Relaxed structures from a DFT study of a Ga dangling bond (backed by three N) near the interface of Al2O3 on Al0.25Ga0.75N(0001)

They can include metastable forms and reference structures, such as a clean host or a free molecule. Learned potentials proposed many of the starting structures, and made any amorphous part.

A reaction's end (Al71Ga56H6N76O79, net moment 1 μB), relaxed in r2SCAN:
288
Lattice="11.4785 0 0 -0.4415 11.47 0 -0.3357 -0.4538 23.5157" pbc="T T T"
N 3.49 0.887 0.012
N 5.574 3.178 0.025
N 8.716 2.4 0.145
N 2.525 4 0.121
N 10.944 4.798 0.117
N 7.838 5.496 0.058
N 0.797 10.09 0.057
N 0.351 1.683 0.19
N 4.709 6.29 0.198
N 6.916 8.595 0.183
N 6.531 0.163 0.312
N 1.732 7.079 0.271
N 10.035 7.847 0.324
N 3.946 9.327 0.255
N 9.11 10.924 0.328
Al 5.171 1.458 0.725
Ga 2.175 2.178 0.721
Ga 10.469 3.005 0.748
Ga 7.343 3.72 0.687
Ga 4.319 4.463 0.765
Ga 1.216 5.253 0.808
Ga 9.563 6.002 0.811
Ga 6.535 6.763 0.78
Al 3.481 7.57 0.842
Ga 0.351 8.35 0.849
Ga 2.561 10.623 0.757
Ga 10.953 11.34 0.806
Al 8.277 0.72 0.879
Ga 8.661 9.094 0.901
Al 5.661 9.836 0.862
N 5.162 1.387 2.667
N 2.143 2.16 2.693
N 10.504 2.961 2.699
N 7.387 3.719 2.682
N 4.307 4.481 2.721
N 6.513 6.789 2.732
N 3.388 7.549 2.727
N 5.651 9.885 2.745
N 2.542 10.661 2.715
N 10.939 11.364 2.747
N 8.229 0.676 2.756
N 1.229 5.295 2.756
N 9.6 6.004 2.762
N 0.385 8.296 2.787
N 8.715 9.083 2.815
Al 6.492 0.176 3.337
Al 3.432 0.923 3.329
Ga 0.355 1.692 3.35
Ga 5.629 3.186 3.319
Ga 2.539 3.966 3.34
Ga 4.742 6.273 3.349
Ga 3.857 9.354 3.341
Ga 8.725 2.468 3.352
Ga 10.939 4.735 3.378
Ga 7.82 5.491 3.358
Al 1.673 7.034 3.371
Ga 10.06 7.796 3.378
Ga 6.942 8.568 3.401
Ga 0.799 10.105 3.389
Ga 9.153 10.884 3.389
N 6.509 0.162 5.239
N 3.392 0.88 5.245
N 0.301 1.709 5.309
N 8.773 2.46 5.314
N 5.637 3.201 5.279
N 2.536 3.96 5.293
N 10.916 4.685 5.34
N 7.799 5.524 5.314
N 4.786 6.297 5.307
N 1.654 7.016 5.268
N 10.025 7.817 5.329
N 3.825 9.368 5.291
N 0.816 10.109 5.334
N 9.16 10.82 5.345
N 6.977 8.54 5.352
Ga 11.383 -0.097 5.945
Ga 8.274 0.664 5.918
Ga 5.16 1.417 5.889
Ga 2.087 2.177 5.939
Al 10.492 2.939 5.947
Ga 7.407 3.714 5.923
Ga 4.309 4.49 5.889
Ga 1.212 5.235 5.946
Ga 9.595 6.003 5.916
Al 6.518 6.784 5.908
Ga 3.417 7.56 5.908
Ga 0.338 8.308 5.926
Al 8.723 9.062 5.917
Ga 5.618 9.845 5.898
Al 2.539 10.615 5.913
N 5.139 1.432 7.842
N 4.26 4.473 7.836
N 6.522 6.779 7.8
N 8.74 9.062 7.816
N 5.563 9.844 7.85
N 2.554 10.585 7.815
N -0.059 -0.07 7.905
N 8.271 0.677 7.89
N 2.046 2.209 7.924
N 10.48 2.875 7.868
N 7.435 3.671 7.892
N 1.24 5.198 7.927
N 9.605 5.979 7.863
N 3.419 7.595 7.864
N 0.339 8.291 7.878
Ga 5.616 3.216 8.439
Ga 4.745 6.276 8.414
Ga 6.944 8.592 8.424
Ga 6.467 0.164 8.456
Ga 3.379 0.899 8.5
Al 0.322 1.667 8.536
Al 8.74 2.415 8.47
Al 2.563 3.947 8.48
Ga 10.898 4.691 8.507
Ga 7.83 5.5 8.477
Ga 1.666 7.024 8.499
Ga 10.054 7.756 8.486
Al 3.833 9.349 8.451
Ga 0.798 10.07 8.523
Ga 9.201 10.846 8.452
N 4.754 6.257 10.342
N 6.414 0.169 10.421
N 8.762 2.388 10.401
N 5.596 3.247 10.388
N 2.651 3.954 10.4
N 7.799 5.506 10.442
N 10.062 7.707 10.442
N 6.914 8.68 10.37
N 3.818 9.38 10.352
N 9.23 10.824 10.403
N 3.355 0.861 10.481
N 0.294 1.656 10.498
N 10.859 4.656 10.489
N 1.676 6.996 10.48
N 0.835 10.016 10.496
Ga 8.249 0.573 10.898
Ga 7.394 3.681 10.928
Ga 1.222 5.169 10.889
Ga 8.753 9.036 10.928
Ga 5.101 1.493 11.014
Al 4.377 4.543 10.995
Ga 6.484 6.845 10.967
Ga 3.469 7.567 10.967
Al 5.534 9.873 10.952
Ga 2.078 2.203 11.06
Al 10.459 2.896 11.059
Ga 0.332 8.229 11.136
Al 2.53 10.571 11.106
Ga -0.059 -0.21 11.166
Ga 9.532 5.974 11.191
N 8.085 -0.151 12.721
O 1.171 4.98 12.731
O 6.559 7.384 12.729
O 5.249 9.953 12.717
O 7.36 3.305 12.77
O 4.763 4.758 12.764
O 3.85 7.485 12.779
O 9.055 8.948 12.795
H 8.251 10.492 12.841
O 4.756 1.996 12.863
O 10.423 2.983 12.895
O 2.533 10.766 12.901
H 6.689 10.986 12.903
O 1.884 2.401 13.004
O 8.971 6.119 13.039
O 0.226 7.873 13.049
O -0.293 10.73 12.999
H 8.355 0.482 13.479
Al 5.702 3.375 13.643
Al 8.117 7.655 13.557
Al 0.554 3.548 13.668
Al 5.267 8.33 13.7
Al 8.809 2.971 13.79
Al 3.999 6.041 13.802
Al 0.854 6.378 13.779
Al 4.089 10.817 13.886
Al 3.339 2.156 13.987
Al 10.573 9.164 13.963
Al 1.119 11.127 14.158
O -0.359 5.41 14.621
O 8.756 1.387 14.664
O 2.417 6.166 14.66
O 5.629 0.412 14.84
Al 9.35 5.776 14.828
O 6.954 8.623 14.752
O 4.162 3.52 14.852
O 5.093 6.816 14.92
O 4.219 9.35 14.878
O 3.199 0.625 14.954
O 9.598 7.663 14.996
O 0.5 0.805 15.097
O 6.712 2.959 15.123
O 9.047 4.03 15.105
O 0.722 9.637 15.118
O 9.449 10.244 15.079
Al 10.229 0.472 15.302
O 0.861 3.375 15.406
Al 7.07 1.166 15.514
O 7.52 5.909 15.541
Al 7.999 9.592 15.859
Al 6.497 7.285 16.014
Al 7.502 4.202 16.217
Al -0.114 4.778 16.338
Al 4.555 0.767 16.383
Al 2.361 6.365 16.428
O 7.319 11.087 16.437
Al 0.583 1.965 16.584
Al 4.358 3.874 16.597
Al 4.021 9.055 16.571
O 2.513 8.118 16.731
O 10.343 1.308 16.811
O 9.745 5.75 16.835
Al 0.982 9.122 16.779
O 0.748 6.167 16.903
Al 9.633 7.525 16.94
O 7.974 8.222 16.989
O 6.165 1.379 17.093
O 3.814 2.271 17.125
O 5.934 4.447 17.246
O 5.306 7.976 17.227
O 3.275 5.127 17.287
O 10.792 8.828 17.31
O 3.976 10.683 17.314
O -0.194 3.443 17.557
O 8.505 3.738 17.679
Al 7.185 0.325 17.981
O 1.531 1.343 18.008
Al 9.632 2.426 17.974
O 1.573 9.825 18.356
Al 9.078 5.287 18.575
O 8.506 1.158 18.677
Al 3.267 2.246 18.817
O 9.72 7.166 18.883
Al 5.068 7.599 18.951
Al 10.275 9.235 19.002
Al 1.533 -0.071 19.11
Al 5.886 4.565 19.078
O 5.915 10.726 19.106
O 2.107 3.612 19.201
Al 2.926 5.237 19.25
O 8.679 10.058 19.199
Al 4.099 10.588 19.237
O -0.624 10.947 19.194
Al 0.286 3.405 19.348
O 4.644 5.937 19.304
O 3.747 8.752 19.258
O 1.694 6.582 19.365
O 3.409 0.537 19.474
O 10.583 2.091 19.494
O 4.782 3.201 19.521
O 10.645 4.879 19.484
Al 1.954 8.385 19.528
Al 9.863 0.424 19.579
O 7.528 5.15 19.577
Al -0.175 6.6 19.7
Al 7.118 9.611 19.727
O 6.504 8.019 19.799
O 0.132 8.45 19.953
O 1.59 -0.338 21.02
O 6.71 2.001 21.201
O 0.547 3.563 21.218
O 3.042 5.046 21.172
O 3.991 10.538 21.196
O 9.296 0.539 21.296
O 2.055 8.599 21.345
O 3.395 2.213 21.421
Al 5.22 2.853 21.421
O 5.788 4.683 21.4
O 8.932 3.776 21.464
Al 7.587 5.054 21.52
O 10.817 6.303 21.46
O 7.235 9.681 21.495
Al 3.183 0.385 21.559
O 8.015 6.85 21.603
O 4.822 7.565 21.586
O 10.013 9.205 21.601
Al 0.478 9.524 21.632
Al 10.586 4.479 21.73
Al 8.325 2.046 21.769
Al 2.236 3.567 21.762
Al 6.622 7.998 21.759
Al 4.465 5.819 21.851
Al 3.673 8.928 21.911
Al 9.622 7.469 22.016
Al 8.744 10.405 22.029
H 0.008 1.204 22.683
H 6.223 -0.311 22.802
H 1.359 6.643 22.766

A reaction's end (Al71Ga56H6N76O79, net moment 1 μB), relaxed in r2SCAN:
288
Lattice="11.4785 0 0 -0.4415 11.47 0 -0.3357 -0.4538 23.5157" pbc="T T T"
N 3.487 0.887 0.017
N 5.573 3.179 0.037
N 8.716 2.399 0.148
N 2.523 4 0.124
N 10.943 4.796 0.115
N 7.838 5.495 0.064
N 0.796 10.091 0.06
N 0.35 1.683 0.194
N 4.706 6.29 0.201
N 6.916 8.593 0.186
N 6.529 0.164 0.315
N 1.73 7.08 0.275
N 10.035 7.844 0.325
N 3.944 9.328 0.256
N 9.109 10.922 0.329
Al 5.169 1.459 0.727
Ga 2.175 2.179 0.722
Ga 10.467 3.006 0.747
Ga 7.342 3.72 0.686
Ga 4.316 4.464 0.766
Ga 1.213 5.254 0.806
Ga 9.563 6 0.809
Ga 6.533 6.762 0.779
Al 3.48 7.571 0.843
Ga 0.349 8.351 0.849
Ga 2.56 10.623 0.757
Ga 10.951 11.34 0.804
Al 8.276 0.719 0.878
Ga 8.661 9.092 0.898
Al 5.659 9.836 0.86
N 5.159 1.392 2.67
N 2.141 2.167 2.696
N 10.503 2.968 2.7
N 7.386 3.724 2.684
N 4.303 4.488 2.725
N 6.511 6.793 2.733
N 3.385 7.555 2.73
N 5.649 9.89 2.745
N 2.541 10.666 2.716
N 10.938 11.369 2.746
N 8.228 0.681 2.756
N 1.227 5.301 2.757
N 9.599 6.009 2.761
N 0.384 8.302 2.788
N 8.714 9.086 2.814
Al 6.49 0.181 3.336
Al 3.429 0.929 3.33
Ga 0.353 1.698 3.348
Ga 8.723 2.473 3.35
Ga 5.627 3.193 3.317
Ga 2.536 3.973 3.341
Ga 3.855 9.36 3.343
Ga 10.938 4.743 3.379
Ga 7.82 5.498 3.358
Ga 4.74 6.28 3.351
Al 1.671 7.041 3.374
Ga 10.059 7.801 3.377
Ga 6.939 8.574 3.399
Ga 0.798 10.111 3.389
Ga 9.152 10.888 3.386
N 6.504 0.174 5.235
N 3.387 0.891 5.246
N 0.299 1.721 5.305
N 8.77 2.472 5.309
N 5.633 3.213 5.275
N 2.531 3.973 5.294
N 10.914 4.698 5.339
N 7.798 5.537 5.312
N 4.782 6.31 5.308
N 1.651 7.029 5.272
N 10.024 7.827 5.326
N 6.972 8.551 5.347
N 3.822 9.381 5.292
N 0.814 10.119 5.333
N 9.159 10.83 5.339
Ga 11.383 -0.086 5.943
Ga 8.27 0.675 5.913
Ga 5.156 1.429 5.887
Ga 2.084 2.188 5.94
Al 10.49 2.951 5.946
Ga 7.403 3.726 5.919
Ga 4.306 4.503 5.889
Ga 9.593 6.016 5.92
Al 6.516 6.797 5.909
Ga 3.414 7.575 5.914
Ga 0.334 8.322 5.935
Al 8.719 9.07 5.912
Ga 5.616 9.858 5.901
Al 2.536 10.626 5.921
Ga 1.208 5.249 5.95
N 5.134 1.45 7.833
N 4.257 4.492 7.831
N 6.519 6.794 7.799
N 8.735 9.068 7.802
N 5.565 9.861 7.845
N 2.55 10.601 7.822
N -0.062 -0.052 7.893
N 8.269 0.693 7.874
N 2.043 2.226 7.917
N 10.481 2.895 7.859
N 7.428 3.688 7.877
N 1.236 5.219 7.928
N 9.603 5.996 7.864
N 3.417 7.616 7.866
N 0.333 8.313 7.883
Ga 5.613 3.231 8.436
Ga 4.742 6.294 8.416
Ga 6.943 8.61 8.433
Ga 9.196 10.854 8.436
Ga 6.466 0.183 8.459
Ga 3.376 0.916 8.504
Al 0.318 1.681 8.538
Al 8.737 2.433 8.463
Al 2.56 3.966 8.479
Ga 10.893 4.707 8.512
Ga 7.826 5.513 8.476
Ga 1.663 7.05 8.506
Ga 10.046 7.777 8.499
Al 3.838 9.372 8.47
Ga 0.787 10.096 8.546
N 4.749 6.276 10.338
N 6.407 0.209 10.402
N 8.759 2.422 10.369
N 5.59 3.269 10.378
N 2.644 3.979 10.391
N 7.796 5.517 10.434
N 10.052 7.731 10.447
N 6.913 8.69 10.37
N 3.834 9.412 10.365
N 9.223 10.816 10.355
N 3.347 0.887 10.477
N 0.3 1.686 10.481
N 10.859 4.674 10.487
N 1.674 7.029 10.478
N 0.813 10.061 10.509
Ga 8.275 0.594 10.917
Ga 7.393 3.689 10.926
Ga 1.219 5.198 10.889
Ga 5.1 1.51 11.007
Al 4.373 4.561 10.991
Ga 6.482 6.86 10.963
Ga 3.475 7.599 10.975
Ga 8.734 9.073 10.967
Al 5.579 9.921 11.001
Ga 2.071 2.227 11.059
Al 10.45 2.899 11.072
Ga 0.323 8.267 11.143
Al 2.524 10.595 11.11
Ga -0.131 -0.158 11.231
Ga 9.531 5.992 11.181
H 9.882 0.783 12.408
N 8.08 -0.117 12.63
O 1.2 5.003 12.725
O 6.566 7.366 12.728
O 5.235 9.916 12.733
O 7.355 3.294 12.761
O 4.764 4.758 12.754
O 3.845 7.466 12.784
O 9.079 8.925 12.806
O 4.745 2.002 12.853
O 10.426 3.07 12.894
O 2.553 10.785 12.905
O 1.878 2.426 12.992
O 8.985 6.112 13.02
O 0.238 7.86 13.045
O -0.226 10.643 13.005
H 8.261 10.664 13.035
H 7.323 0.114 13.251
Al 5.698 3.373 13.632
Al 8.126 7.646 13.554
Al 0.546 3.587 13.674
Al 5.274 8.317 13.699
Al 8.806 2.894 13.774
Al 3.998 6.025 13.808
Al 0.866 6.381 13.787
Al 4.113 10.786 13.876
Al 3.326 2.157 13.982
Al 10.58 9.145 13.965
Al 1.133 11.108 14.174
O -0.343 5.379 14.61
O 8.719 1.369 14.708
O 2.42 6.164 14.676
O 5.618 0.406 14.832
O 4.138 3.537 14.838
Al 9.354 5.74 14.802
O 6.962 8.594 14.755
O 5.098 6.797 14.922
O 4.216 9.331 14.888
O 3.179 0.642 14.971
O 9.62 7.627 14.995
O 0.477 0.795 15.06
O 6.672 2.954 15.12
O 9.03 4.001 15.072
O 0.755 9.622 15.142
O 9.46 10.214 15.091
Al 10.193 0.463 15.265
O 0.872 3.36 15.408
Al 7.075 1.149 15.501
O 7.529 5.892 15.529
Al 8.003 9.57 15.858
Al 6.505 7.263 16.011
Al 7.507 4.18 16.193
Al -0.108 4.754 16.339
Al 4.551 0.759 16.372
Al 2.364 6.352 16.441
O 7.293 11.042 16.443
Al 0.578 1.933 16.561
Al 4.365 3.869 16.583
Al 4.027 9.042 16.578
O 10.352 1.267 16.806
O 9.753 5.716 16.829
O 2.522 8.099 16.763
Al 0.994 9.108 16.795
O 0.749 6.146 16.907
Al 9.646 7.495 16.925
O 7.988 8.194 16.986
O 6.165 1.364 17.083
O 3.824 2.269 17.121
O 5.936 4.447 17.237
O 5.315 7.962 17.231
O 3.279 5.112 17.298
O 10.805 8.798 17.314
O 3.971 10.674 17.317
O -0.198 3.418 17.553
O 8.502 3.713 17.668
Al 7.177 0.304 17.97
O 1.537 1.327 17.996
Al 9.631 2.395 17.953
O 1.578 9.814 18.373
Al 9.081 5.258 18.564
O 8.502 1.133 18.669
Al 3.262 2.236 18.801
O 9.724 7.136 18.879
Al 5.071 7.588 18.952
Al 10.276 9.216 18.994
Al 1.53 -0.079 19.11
Al 5.888 4.554 19.06
O 5.91 10.716 19.113
O 2.105 3.596 19.209
Al 2.929 5.221 19.249
O 8.682 10.036 19.212
Al 4.094 10.581 19.234
O -0.624 10.929 19.195
Al 0.282 3.38 19.342
O 4.648 5.928 19.313
O 3.751 8.741 19.274
O 1.694 6.567 19.37
O 3.406 0.534 19.482
O 10.577 2.07 19.488
O 4.781 3.197 19.523
O 10.645 4.855 19.495
Al 1.955 8.37 19.533
Al 9.859 0.405 19.573
O 7.529 5.13 19.576
Al -0.176 6.582 19.697
Al 7.114 9.602 19.728
O 6.503 8.009 19.807
O 0.128 8.435 19.958
O 1.586 -0.341 21.026
O 6.705 1.992 21.212
O 0.544 3.539 21.222
O 3.04 5.038 21.177
O 3.987 10.536 21.203
O 9.293 0.531 21.296
O 3.4 2.208 21.434
Al 5.217 2.852 21.414
O 5.788 4.677 21.415
O 2.051 8.591 21.352
O 8.929 3.766 21.469
Al 7.585 5.046 21.513
O 10.817 6.291 21.461
O 7.232 9.675 21.499
Al 3.182 0.382 21.556
O 8.015 6.842 21.607
O 4.821 7.559 21.597
O 10.015 9.198 21.613
Al 0.474 9.519 21.629
Al 10.586 4.468 21.717
Al 8.324 2.038 21.767
Al 2.234 3.558 21.76
Al 4.464 5.813 21.85
Al 6.622 7.991 21.759
Al 3.671 8.924 21.909
Al 9.624 7.46 22.014
Al 8.743 10.397 22.027
H 0.008 1.206 22.688
H 6.22 -0.308 22.804
H 1.358 6.645 22.769

A reaction's end (Al71Ga56H6N76O79, net moment 1 μB), relaxed in r2SCAN:
288
Lattice="11.4785 0 0 -0.4415 11.47 0 -0.3357 -0.4538 23.5157" pbc="T T T"
N 3.491 0.886 0.012
N 5.576 3.177 0.026
N 8.717 2.399 0.146
N 2.527 3.999 0.122
N 10.945 4.797 0.117
N 7.839 5.495 0.058
N 0.799 10.089 0.057
N 0.352 1.682 0.19
N 4.71 6.289 0.198
N 6.917 8.594 0.183
N 6.533 0.162 0.313
N 1.733 7.078 0.271
N 10.036 7.846 0.324
N 3.947 9.326 0.255
N 9.112 10.923 0.329
Al 5.172 1.457 0.725
Ga 2.177 2.177 0.721
Ga 10.47 3.004 0.748
Ga 7.345 3.719 0.687
Ga 4.32 4.462 0.765
Ga 1.217 5.252 0.808
Ga 9.565 6.001 0.812
Ga 6.537 6.762 0.78
Al 3.482 7.569 0.842
Ga 0.353 8.349 0.849
Ga 2.562 10.622 0.758
Ga 10.955 11.339 0.806
Al 8.278 0.719 0.879
Ga 8.663 9.093 0.901
Al 5.663 9.835 0.862
N 5.163 1.386 2.667
N 2.145 2.159 2.694
N 10.506 2.96 2.699
N 7.389 3.718 2.682
N 4.308 4.48 2.721
N 6.515 6.788 2.732
N 3.389 7.548 2.727
N 5.653 9.884 2.745
N 2.544 10.66 2.715
N 10.94 11.363 2.747
N 8.23 0.675 2.757
N 1.23 5.294 2.756
N 9.601 6.003 2.762
N 0.387 8.295 2.788
N 8.716 9.082 2.815
Al 6.493 0.175 3.337
Al 3.434 0.922 3.329
Ga 5.631 3.186 3.319
Ga 2.541 3.965 3.34
Ga 4.744 6.272 3.35
Ga 3.859 9.352 3.341
Ga 0.357 1.691 3.35
Ga 8.726 2.467 3.352
Ga 10.941 4.734 3.378
Ga 7.822 5.49 3.359
Al 1.674 7.033 3.371
Ga 10.061 7.795 3.378
Ga 6.943 8.567 3.401
Ga 0.8 10.104 3.389
Ga 9.154 10.883 3.389
N 6.51 0.161 5.239
N 3.393 0.879 5.246
N 0.303 1.708 5.31
N 8.774 2.459 5.314
N 5.639 3.2 5.279
N 2.537 3.959 5.294
N 10.918 4.684 5.34
N 7.8 5.523 5.314
N 4.787 6.296 5.308
N 1.655 7.015 5.268
N 10.026 7.816 5.33
N 3.826 9.367 5.292
N 0.817 10.108 5.334
N 9.162 10.819 5.345
N 6.978 8.539 5.353
Ga 11.385 -0.098 5.945
Ga 8.275 0.663 5.918
Ga 5.161 1.416 5.889
Ga 2.089 2.176 5.939
Al 10.493 2.938 5.948
Ga 7.408 3.713 5.924
Ga 4.311 4.489 5.889
Ga 1.213 5.234 5.946
Ga 9.596 6.002 5.916
Al 6.52 6.783 5.908
Ga 3.418 7.559 5.908
Ga 0.34 8.307 5.926
Al 8.724 9.061 5.917
Ga 5.62 9.844 5.898
Al 2.541 10.614 5.913
N 5.141 1.431 7.843
N 4.261 4.473 7.836
N 6.523 6.778 7.801
N 8.742 9.061 7.817
N 5.565 9.843 7.85
N 2.556 10.584 7.815
N -0.058 -0.071 7.906
N 8.273 0.676 7.891
N 2.047 2.208 7.924
N 10.481 2.874 7.868
N 7.436 3.67 7.892
N 1.241 5.197 7.928
N 9.607 5.978 7.863
N 3.42 7.594 7.864
N 0.34 8.29 7.878
Ga 5.618 3.215 8.44
Ga 4.746 6.275 8.415
Ga 6.945 8.591 8.425
Ga 6.469 0.163 8.456
Ga 3.381 0.898 8.5
Al 0.324 1.666 8.536
Al 8.741 2.414 8.47
Al 2.565 3.946 8.48
Ga 10.9 4.69 8.507
Ga 7.832 5.499 8.478
Ga 1.667 7.023 8.499
Ga 10.055 7.755 8.486
Al 3.834 9.348 8.452
Ga 0.799 10.069 8.523
Ga 9.202 10.845 8.452
N 4.756 6.256 10.343
N 6.415 0.168 10.422
N 8.764 2.387 10.401
N 5.598 3.246 10.388
N 2.652 3.953 10.4
N 7.8 5.505 10.442
N 10.063 7.707 10.442
N 6.915 8.679 10.37
N 3.819 9.379 10.352
N 9.231 10.823 10.403
N 3.356 0.859 10.481
N 0.296 1.655 10.498
N 10.86 4.655 10.489
N 1.677 6.995 10.48
N 0.836 10.015 10.496
Ga 8.25 0.573 10.898
Ga 7.396 3.681 10.928
Ga 1.223 5.168 10.889
Ga 8.754 9.035 10.928
Ga 5.103 1.492 11.014
Al 4.378 4.542 10.996
Ga 6.486 6.844 10.968
Ga 3.47 7.566 10.967
Al 5.535 9.872 10.953
Ga 2.079 2.202 11.06
Al 10.461 2.895 11.059
Ga 0.333 8.228 11.136
Al 2.532 10.57 11.106
Ga -0.057 -0.211 11.166
Ga 9.534 5.973 11.191
N 8.086 -0.152 12.721
O 1.172 4.979 12.731
O 6.561 7.383 12.73
O 5.251 9.952 12.718
O 7.362 3.304 12.771
O 4.764 4.757 12.764
O 3.852 7.484 12.78
O 9.056 8.947 12.795
H 8.253 10.492 12.842
O 4.759 1.994 12.863
O 10.425 2.981 12.896
O 2.535 10.765 12.901
H 6.689 10.985 12.903
O 1.886 2.399 13.004
O 8.972 6.118 13.039
O 0.227 7.872 13.049
O -0.292 10.729 13
H 8.355 0.482 13.479
Al 5.704 3.374 13.643
Al 8.119 7.654 13.557
Al 0.556 3.546 13.667
Al 5.268 8.329 13.7
Al 8.81 2.97 13.79
Al 4 6.04 13.802
Al 0.855 6.377 13.779
Al 4.091 10.816 13.887
Al 3.342 2.155 13.987
Al 10.574 9.162 13.963
Al 1.121 11.125 14.157
O -0.358 5.41 14.622
O 8.758 1.386 14.664
O 2.419 6.165 14.66
O 5.632 0.411 14.841
Al 9.352 5.775 14.828
O 6.955 8.622 14.753
O 4.164 3.519 14.852
O 5.094 6.816 14.92
O 4.22 9.35 14.878
O 3.202 0.624 14.954
O 9.599 7.662 14.997
O 0.502 0.804 15.097
O 6.714 2.958 15.123
O 9.049 4.029 15.106
O 0.724 9.635 15.118
O 9.451 10.243 15.079
Al 10.231 0.472 15.302
O 0.863 3.374 15.406
Al 7.072 1.165 15.514
O 7.521 5.908 15.542
Al 8.001 9.591 15.859
Al 6.498 7.284 16.014
Al 7.504 4.201 16.217
Al -0.113 4.777 16.339
Al 4.558 0.766 16.383
Al 2.363 6.364 16.428
O 7.321 11.086 16.438
Al 0.585 1.964 16.584
Al 4.36 3.873 16.597
Al 4.022 9.054 16.572
O 2.514 8.117 16.732
O 10.345 1.307 16.811
O 9.747 5.749 16.835
Al 0.984 9.121 16.779
O 0.75 6.166 16.904
Al 9.635 7.524 16.941
O 7.975 8.221 16.989
O 6.167 1.378 17.093
O 3.816 2.27 17.125
O 5.935 4.446 17.246
O 5.308 7.975 17.228
O 3.276 5.126 17.287
O 10.794 8.827 17.31
O 3.978 10.682 17.314
O -0.193 3.442 17.557
O 8.507 3.737 17.679
Al 7.188 0.324 17.982
O 1.534 1.342 18.008
Al 9.634 2.425 17.974
O 1.574 9.824 18.356
Al 9.08 5.286 18.575
O 8.508 1.158 18.678
Al 3.268 2.245 18.816
O 9.721 7.164 18.883
Al 5.07 7.598 18.951
Al 10.277 9.235 19.002
Al 1.535 -0.072 19.111
Al 5.888 4.564 19.078
O 5.917 10.725 19.107
O 2.109 3.611 19.2
Al 2.928 5.236 19.25
O 8.681 10.057 19.199
Al 4.101 10.587 19.237
O -0.623 10.947 19.194
Al 0.288 3.404 19.348
O 4.646 5.936 19.304
O 3.749 8.751 19.258
O 1.696 6.581 19.365
O 3.41 0.536 19.474
O 10.585 2.09 19.494
O 4.783 3.2 19.521
O 10.646 4.878 19.484
Al 1.956 8.384 19.528
Al 9.865 0.423 19.579
O 7.53 5.149 19.577
Al -0.173 6.599 19.7
Al 7.12 9.61 19.726
O 6.506 8.018 19.799
O 0.133 8.449 19.953
O 1.592 -0.339 21.021
O 6.712 2 21.201
O 0.549 3.563 21.218
O 3.043 5.045 21.172
O 3.993 10.538 21.197
O 9.297 0.538 21.296
O 2.057 8.598 21.346
O 3.396 2.212 21.422
Al 5.222 2.852 21.421
O 5.79 4.682 21.4
O 8.934 3.775 21.464
Al 7.588 5.053 21.52
O 10.819 6.302 21.46
O 7.237 9.68 21.495
Al 3.185 0.384 21.559
O 8.017 6.849 21.603
O 4.823 7.564 21.586
O 10.015 9.204 21.601
Al 0.479 9.523 21.632
Al 10.588 4.479 21.73
Al 8.327 2.045 21.769
Al 2.237 3.566 21.763
Al 6.624 7.997 21.759
Al 4.466 5.818 21.851
Al 3.675 8.928 21.912
Al 9.624 7.468 22.016
Al 8.746 10.404 22.029
H 0.01 1.203 22.684
H 6.225 -0.311 22.803
H 1.361 6.642 22.766
